Relaxed structures: SrHfO3/LaScO3 on KNbO3(001)

Each layer is strained to the substrate's lattice, and an alloy is one ordered cell. In a superlattice, the layers' middles were held while the interfaces relaxed.

Bulk SrHfO3, strained in its (001) plane, started from a⁻a⁻c⁺ tilts (SrHfO3), relaxed in r2SCAN:
{"group": "Pnma", "cell": {"a": 5.652, "b": 8.306, "c": 5.652}, "sites": [["Hf", "4a", 0, 0, 0], ["O", "4c", 0.0127, 0.25, 0.057], ["O", "8d", 0.2021, 0.03, 0.7021], ["Sr", "4c", 0.0256, 0.75, 0.497]]}

Bulk LaScO3, strained in its (001) plane, started from a⁻a⁻c⁻ tilts (LaScO3), relaxed in r2SCAN:
{"group": "C2/c", "cell": {"a": 9.97, "b": 5.652, "c": 5.652, "beta": 124.52}, "sites": [["La", "4e", 0, 0.2333, 0.75], ["O", "4e", 0, 0.3538, 0.25], ["O", "8f", 0.1894, 0, 0.6894], ["Sc", "4d", 0.25, 0.25, 0.5]]}
